Relaxed point defects in NFSr2 (R-3m)

Each is one defect in a periodic cell, named by the atoms that it adds and removes. Nearby atoms may have rearranged, and its site needn't be the most stable one. Unless it was free, the lattice is the bulk crystal's, which may come from another functional.

Sr in place of one F atom (F11N12Sr25, charge -4, atomic moments summing to 0.4 μB), loosely relaxed in r2SCAN:
48
Lattice="-7.5447 2.178 -6.1148 -1.8862 -7.6229 -6.1148 -9.4309 1.089 6.1148" pbc="T T T"
N -9.406 -5.435 -12.01
F -9.474 -3.187 -9.171
Sr -9.483 -5.483 -7.553
Sr -5.66 -5.457 -7.535
Sr -7.545 -2.169 -7.537
Sr -11.291 -2.135 -7.522
N -7.568 -4.365 -6.34
N -11.373 -4.327 -6.32
N -3.853 -4.372 -6.091
N -5.711 -1.146 -6.086
N -13.118 -1.039 -6.094
N -9.375 -1.032 -6.148
N -15.031 -4.384 -5.915
Sr -7.505 -6.563 -4.889
Sr -9.437 -3.22 -4.89
Sr -11.268 0.025 -4.77
Sr -3.769 -6.521 -4.7
Sr -13.075 -3.31 -4.689
Sr -5.793 -3.345 -4.734
Sr -16.921 -3.229 -4.683
Sr -7.54 -0.008 -4.697
Sr -9.43 -5.446 -3.062
F -5.304 -5.369 -3.078
F -3.767 -2.177 -3.06
F -15.021 -2.145 -3.05
F -11.51 -1.855 -3.056
F -7.286 -1.908 -3.071
F -13.011 0.768 -3.063
F -5.612 1.011 -3.063
F -9.497 1.055 -3.069
F -13.556 -5.52 -3.042
Sr -9.458 -1.219 -1.439
Sr -13.251 -1.113 -1.351
Sr -5.605 -1.081 -1.402
Sr -1.749 -1.011 -1.387
Sr -11.443 2.22 -1.43
Sr -11.355 -4.327 -1.232
Sr -7.455 -4.308 -1.215
Sr -15.083 2.131 -1.23
N -7.554 -0.072 -0.197
N -11.4 -0.052 -0.026
N -3.688 0.018 -0.029
N -9.419 -3.196 0.192
Sr -9.521 1.041 1.209
Sr -11.366 -2.187 1.397
Sr -7.515 -2.05 1.434
Sr -13.226 1.048 1.402
F -9.683 -1.361 3.065

Sr in place of one N atom (F12N11Sr25, charge +1), loosely relaxed in r2SCAN:
48
Lattice="-7.5447 2.178 -6.1148 -1.8862 -7.6229 -6.1148 -9.4309 1.089 6.1148" pbc="T T T"
F -9.304 -2.699 -9.037
Sr -9.357 -5.462 -7.579
Sr -11.293 -2.21 -7.605
Sr -7.468 -2.18 -7.5
Sr -5.544 -5.557 -7.42
N -15.073 -4.469 -6.196
N -11.263 -4.352 -6.215
N -7.481 -4.386 -6.164
N -9.422 -1.064 -6.136
N -3.729 -4.421 -6.018
Sr -13.111 -3.301 -4.897
Sr -9.355 -3.283 -4.863
Sr -7.698 -6.581 -4.832
Sr -11.442 -0.181 -4.835
Sr -5.643 -3.333 -4.739
Sr -7.565 -0.145 -4.697
Sr -4.379 -6.904 -4.474
Sr -16.39 -3.478 -4.505
F -9.424 -5.364 -3.223
F -13.212 -5.284 -3.229
F -11.446 -2.182 -3.173
F -5.872 -5.515 -3.085
F -7.593 -2.228 -3.105
F -3.733 -2.158 -3.105
F -9.964 0.765 -3.063
F -13.323 1.014 -3.1
F -14.888 -2.197 -3.007
F -5.167 0.944 -2.972
Sr -11.271 -4.215 -1.82
Sr -5.703 -1.15 -1.467
Sr -7.607 -4.449 -1.434
Sr -2.01 -1.194 -1.425
Sr -13.191 -1.129 -1.353
Sr -9.456 -1.104 -1.427
Sr -15.023 2.059 -1.432
Sr -11.308 2.109 -1.392
N -5.74 -3.355 -0.146
N -7.6 -0.073 -0.101
N -9.5 -3.447 0.016
N -3.87 -0.162 -0.024
N -15.058 0.002 0.022
N -11.282 -0.002 -0.023
Sr -11.367 -4.683 0.945
Sr -7.55 -2.237 1.288
Sr -9.393 1.127 1.3
Sr -11.239 -1.886 1.443
Sr -13.163 1.032 1.357
F -9.344 -1.105 3

Sr in place of one N atom (F12N11Sr25, charge +3), relaxed in r2SCAN:
48
Lattice="-7.5447 2.178 -6.1148 -1.8862 -7.6229 -6.1148 -9.4309 1.089 6.1148" pbc="T T T"
F -9.369 -3.216 -8.864
Sr -9.392 -5.47 -7.577
Sr -11.304 -2.199 -7.564
Sr -5.634 -5.534 -7.462
Sr -7.499 -2.19 -7.515
N -15.039 -4.453 -6.187
N -11.263 -4.373 -6.202
N -3.71 -4.519 -6.051
N -7.491 -4.412 -6.149
N -9.402 -1.057 -6.147
N -5.647 -1.097 -6.102
Sr -13.066 -3.307 -4.868
Sr -9.363 -3.296 -4.856
Sr -7.737 -6.577 -4.804
Sr -5.661 -3.336 -4.755
Sr -11.407 -0.158 -4.785
Sr -7.56 -0.172 -4.697
Sr -16.328 -3.446 -4.567
Sr -4.433 -6.831 -4.519
F -5.864 -5.48 -3.075
F -13.18 -5.401 -3.107
F -9.489 -5.429 -3.126
F -11.353 -2.191 -3.125
F -7.592 -2.238 -3.097
F -3.699 -2.142 -3.081
F -9.601 0.935 -3.09
F -13.276 1.011 -3.079
F -5.466 1.059 -3.071
F -14.869 -2.219 -3.023
Sr -11.314 -4.22 -1.792
Sr -7.569 -4.418 -1.437
Sr -5.712 -1.158 -1.439
Sr -1.995 -1.154 -1.377
Sr -13.208 -1.126 -1.362
Sr -9.437 -1.107 -1.427
Sr -14.995 2.07 -1.424
Sr -11.304 2.11 -1.397
N -5.723 -3.342 -0.074
N -7.61 -0.075 -0.077
N -9.532 -3.443 0.034
N -3.882 -0.117 -0.019
N -11.309 -0.007 -0.048
Sr -11.351 -4.568 1.054
Sr -7.538 -2.216 1.32
Sr -9.388 1.127 1.298
Sr -13.191 1.038 1.363
Sr -11.238 -1.777 1.461
F -9.414 -1.021 3.06

Sr in place of one N atom (F12N11Sr25, charge +5), relaxed in r2SCAN:
48
Lattice="-7.5447 2.178 -6.1148 -1.8862 -7.6229 -6.1148 -9.4309 1.089 6.1148" pbc="T T T"
F -9.544 -5.203 -10.259
Sr -9.441 -5.536 -7.626
Sr -7.385 -2.016 -7.562
Sr -11.46 -2.12 -7.533
Sr -5.622 -5.417 -7.448
N -7.501 -4.352 -6.356
N -9.387 -0.977 -6.274
N -11.338 -4.326 -6.155
N -15.186 -4.359 -5.976
N -5.79 -0.955 -6.034
N -3.875 -4.391 -5.799
Sr -9.308 -3.236 -5.186
Sr -7.628 -6.502 -4.862
Sr -13.13 -3.157 -4.761
Sr -11.332 -0.016 -4.761
Sr -5.761 -3.268 -4.682
Sr -7.688 -0.14 -4.591
Sr -16.603 -3.266 -4.398
Sr -4.398 -6.631 -4.21
F -9.07 -5.535 -3.134
F -11.591 -1.838 -3.051
F -5.93 -5.294 -2.986
F -8.244 -2.369 -3.046
F -3.892 -2.162 -3.022
F -14.913 -2.094 -3.018
F -5.501 1.014 -2.954
F -13.283 1.154 -3.036
F -9.723 0.965 -2.94
Sr -10.443 -3.761 -2.347
F -11.662 -5.959 -2.208
Sr -2.07 -1.216 -1.581
Sr -14.973 2.178 -1.484
Sr -7.516 -4.406 -1.28
Sr -5.622 -1.041 -1.345
Sr -9.494 -0.941 -1.265
Sr -13.207 -1.132 -1.233
Sr -11.399 2.108 -1.183
N -7.557 -0.022 -0.051
Sr -11.714 -4.99 -0.02
N -9.698 -3.523 -0.046
N -5.679 -3.249 -0.024
N -3.6 0.012 0.016
N -11.361 0.002 0.189
Sr -7.502 -2.126 1.374
Sr -13.369 1.048 1.437
Sr -9.368 1.109 1.413
Sr -11.321 -2.062 1.471
F -9.323 -1.145 2.998

Sr in place of one N atom (F12N11Sr25, charge -1), loosely relaxed in r2SCAN:
48
Lattice="-7.5447 2.178 -6.1148 -1.8862 -7.6229 -6.1148 -9.4309 1.089 6.1148" pbc="T T T"
F -9.473 -3.016 -9.025
Sr -9.421 -5.441 -7.557
Sr -5.606 -5.501 -7.528
Sr -11.339 -2.187 -7.481
Sr -7.569 -2.113 -7.53
N -7.519 -4.345 -6.189
N -15.068 -4.356 -6.148
N -11.312 -4.375 -6.133
N -9.443 -1.104 -6.113
Sr -7.568 -6.506 -4.81
Sr -9.413 -3.305 -4.816
Sr -5.658 -3.269 -4.81
Sr -13.188 -3.25 -4.782
Sr -16.749 -3.136 -4.656
Sr -11.266 0.028 -4.735
Sr -3.984 -6.424 -4.623
Sr -7.552 -0.239 -4.622
F -9.199 -5.31 -3.257
F -13.417 -5.278 -3.241
F -5.697 -5.432 -3.069
F -7.547 -2.22 -3.068
F -3.854 -2.225 -3.068
F -15.013 -2.133 -3.085
F -11.313 -2.138 -3.077
F -13.164 1.068 -3.078
F -5.453 0.917 -2.908
F -9.651 0.961 -2.893
Sr -11.308 -4.121 -1.528
Sr -2.118 -1.224 -1.497
Sr -14.875 2.067 -1.529
Sr -7.595 -4.388 -1.41
Sr -5.674 -1.106 -1.365
Sr -13.2 -1.087 -1.341
Sr -9.453 -1.053 -1.337
Sr -11.3 2.141 -1.34
N -13.199 -3.269 -0.016
N -9.421 -3.251 -0.036
N -5.658 -3.267 -0.016
N -15.094 0 -0.022
N -11.341 -0.017 0.048
N -7.556 0.012 -0.019
N -3.791 -0.004 0.003
Sr -7.523 -2.17 1.335
Sr -11.297 -2.251 1.387
Sr -13.258 1.138 1.381
Sr -9.435 1.081 1.413
F -9.394 -1.355 2.88
Sr -9.431 1.086 6.096

Sr in place of one N atom (F12N11Sr25, charge -3, atomic moments summing to 0.7 μB), relaxed in r2SCAN:
48
Lattice="-7.5447 2.178 -6.1148 -1.8862 -7.6229 -6.1148 -9.4309 1.089 6.1148" pbc="T T T"
F -9.496 -2.858 -8.998
Sr -9.422 -5.446 -7.556
Sr -5.606 -5.511 -7.515
Sr -11.35 -2.178 -7.482
Sr -7.567 -2.105 -7.514
N -15.026 -4.35 -6.16
N -7.524 -4.348 -6.199
N -11.306 -4.361 -6.13
N -9.469 -1.135 -6.108
Sr -7.565 -6.509 -4.816
Sr -9.407 -3.295 -4.816
Sr -5.663 -3.268 -4.807
Sr -13.191 -3.24 -4.789
Sr -16.738 -3.134 -4.663
Sr -11.259 0.035 -4.734
Sr -3.963 -6.413 -4.623
Sr -7.537 -0.231 -4.619
F -13.522 -5.18 -3.264
F -9.08 -5.236 -3.287
F -5.715 -5.435 -3.071
F -7.547 -2.229 -3.058
F -3.868 -2.232 -3.057
F -14.998 -2.129 -3.095
F -11.31 -2.129 -3.086
F -13.146 1.078 -3.075
F -5.341 0.821 -2.881
F -9.782 0.881 -2.863
Sr -11.321 -4.13 -1.529
Sr -2.125 -1.226 -1.489
Sr -14.899 2.056 -1.525
Sr -7.606 -4.398 -1.415
Sr -5.669 -1.117 -1.357
Sr -13.2 -1.092 -1.345
Sr -9.457 -1.061 -1.334
Sr -11.295 2.148 -1.333
N -5.66 -3.27 -0.018
N -13.23 -3.224 -0.016
N -9.39 -3.22 -0.041
N -15.063 -0.047 -0.021
N -11.343 -0.014 0.049
N -7.556 0.001 -0.017
N -3.832 -0.01 0.013
Sr -7.51 -2.181 1.336
Sr -11.296 -2.256 1.365
Sr -13.258 1.15 1.368
Sr -9.446 1.083 1.405
F -9.367 -1.503 2.851
Sr -9.432 1.086 6.1

Sr in place of one N atom (F12N11Sr25, charge +2, atomic moments summing to 0.3 μB), relaxed in r2SCAN:
48
Lattice="-7.5447 2.178 -6.1148 -1.8862 -7.6229 -6.1148 -9.4309 1.089 6.1148" pbc="T T T"
F -9.347 -2.777 -9.012
Sr -9.371 -5.464 -7.598
Sr -11.302 -2.198 -7.587
Sr -7.48 -2.177 -7.517
Sr -5.579 -5.556 -7.441
N -15.056 -4.462 -6.186
N -11.261 -4.365 -6.238
N -7.485 -4.398 -6.186
N -3.707 -4.472 -6.056
N -9.405 -1.052 -6.132
N -5.641 -1.095 -6.097
Sr -13.084 -3.307 -4.893
Sr -9.355 -3.293 -4.881
Sr -7.717 -6.578 -4.833
Sr -5.646 -3.346 -4.76
Sr -11.429 -0.18 -4.808
Sr -7.556 -0.152 -4.691
Sr -4.409 -6.9 -4.469
Sr -16.358 -3.479 -4.528
F -9.44 -5.362 -3.204
F -13.203 -5.307 -3.184
F -11.4 -2.193 -3.156
F -5.869 -5.498 -3.094
F -7.595 -2.24 -3.116
F -3.72 -2.153 -3.09
F -9.857 0.815 -3.07
F -13.311 1.022 -3.1
F -14.876 -2.201 -3.037
F -5.268 0.975 -3.014
Sr -11.286 -4.226 -1.828
Sr -5.71 -1.155 -1.459
Sr -7.594 -4.438 -1.436
Sr -1.997 -1.18 -1.398
Sr -13.198 -1.134 -1.357
Sr -9.448 -1.107 -1.431
Sr -15.007 2.057 -1.428
Sr -11.316 2.095 -1.391
N -5.736 -3.347 -0.117
N -7.604 -0.062 -0.106
N -9.525 -3.456 0.017
N -3.871 -0.142 -0.015
N -11.289 -0.011 -0.029
Sr -11.366 -4.65 0.979
Sr -7.545 -2.23 1.292
Sr -9.391 1.126 1.291
Sr -13.17 1.023 1.358
Sr -11.238 -1.852 1.467
F -9.358 -1.082 3.008

Sr in place of one N atom (F12N11Sr25, charge +4, atomic moments summing to 0.3 μB), relaxed in r2SCAN:
48
Lattice="-7.5447 2.178 -6.1148 -1.8862 -7.6229 -6.1148 -9.4309 1.089 6.1148" pbc="T T T"
F -9.377 -3.256 -8.952
Sr -9.405 -5.47 -7.567
Sr -11.3 -2.199 -7.571
Sr -5.631 -5.537 -7.467
Sr -7.512 -2.181 -7.525
N -15.054 -4.46 -6.172
N -11.259 -4.371 -6.193
N -9.392 -1.044 -6.154
N -7.475 -4.411 -6.148
N -5.65 -1.087 -6.106
N -3.667 -4.626 -6.005
Sr -1.902 -5.898 -5.135
Sr -13.034 -3.292 -4.87
Sr -9.359 -3.296 -4.862
Sr -7.766 -6.57 -4.809
Sr -5.67 -3.32 -4.756
Sr -11.393 -0.126 -4.792
Sr -7.549 -0.205 -4.686
Sr -4.54 -6.721 -4.482
Sr -16.205 -3.35 -4.508
F -9.529 -5.457 -3.086
F -13.144 -5.425 -3.066
F -7.59 -2.219 -3.112
F -3.706 -2.169 -3.086
F -11.331 -2.137 -3.129
F -13.271 1.025 -3.062
F -9.477 1.048 -3.13
F -5.595 1.16 -3.15
F -5.94 -5.439 -3.047
F -14.776 -2.196 -2.985
Sr -11.319 -4.137 -1.825
Sr -14.964 2.065 -1.452
Sr -7.586 -4.414 -1.424
Sr -5.719 -1.167 -1.434
Sr -2.026 -1.173 -1.441
Sr -13.205 -1.108 -1.35
Sr -9.435 -1.081 -1.425
Sr -11.297 2.105 -1.371
N -5.727 -3.337 -0.064
N -7.613 -0.083 -0.072
N -3.859 -0.105 -0.043
N -11.317 -0.043 -0.034
N -9.574 -3.528 0.066
Sr -7.523 -2.196 1.326
Sr -9.417 1.097 1.319
Sr -11.255 -1.91 1.44
Sr -13.197 1.035 1.383
F -9.439 -1.023 3.063

Sr in place of one N atom (F12N11Sr25, charge -2, atomic moments summing to 0.4 μB), relaxed in r2SCAN:
48
Lattice="-7.5447 2.178 -6.1148 -1.8862 -7.6229 -6.1148 -9.4309 1.089 6.1148" pbc="T T T"
F -9.467 -3.019 -9.027
Sr -9.422 -5.448 -7.567
Sr -5.606 -5.502 -7.526
Sr -11.348 -2.187 -7.489
Sr -7.558 -2.11 -7.529
N -7.526 -4.348 -6.194
N -15.04 -4.354 -6.139
N -11.302 -4.375 -6.131
N -9.461 -1.134 -6.13
Sr -7.568 -6.508 -4.814
Sr -9.411 -3.301 -4.812
Sr -5.66 -3.268 -4.809
Sr -13.188 -3.246 -4.781
Sr -16.764 -3.144 -4.656
Sr -11.256 0.033 -4.739
Sr -3.959 -6.43 -4.64
Sr -7.55 -0.223 -4.641
F -9.2 -5.315 -3.266
F -13.417 -5.281 -3.239
F -5.714 -5.44 -3.081
F -7.555 -2.229 -3.072
F -3.849 -2.221 -3.055
F -15.014 -2.138 -3.094
F -11.307 -2.131 -3.073
F -13.148 1.079 -3.068
F -5.451 0.923 -2.913
F -9.654 0.964 -2.881
Sr -11.312 -4.138 -1.507
Sr -2.1 -1.212 -1.494
Sr -14.901 2.07 -1.51
Sr -7.605 -4.395 -1.407
Sr -5.675 -1.109 -1.37
Sr -13.199 -1.088 -1.339
Sr -9.452 -1.058 -1.34
Sr -11.298 2.149 -1.335
N -5.658 -3.266 -0.018
N -13.22 -3.238 -0.016
N -9.402 -3.223 -0.022
N -15.075 -0.032 -0.02
N -11.332 -0.01 0.048
N -7.563 0.011 -0.016
N -3.823 -0.007 -0.007
Sr -7.515 -2.176 1.343
Sr -11.305 -2.252 1.38
Sr -13.257 1.138 1.378
Sr -9.437 1.088 1.423
F -9.398 -1.348 2.879
Sr -9.431 1.086 6.097
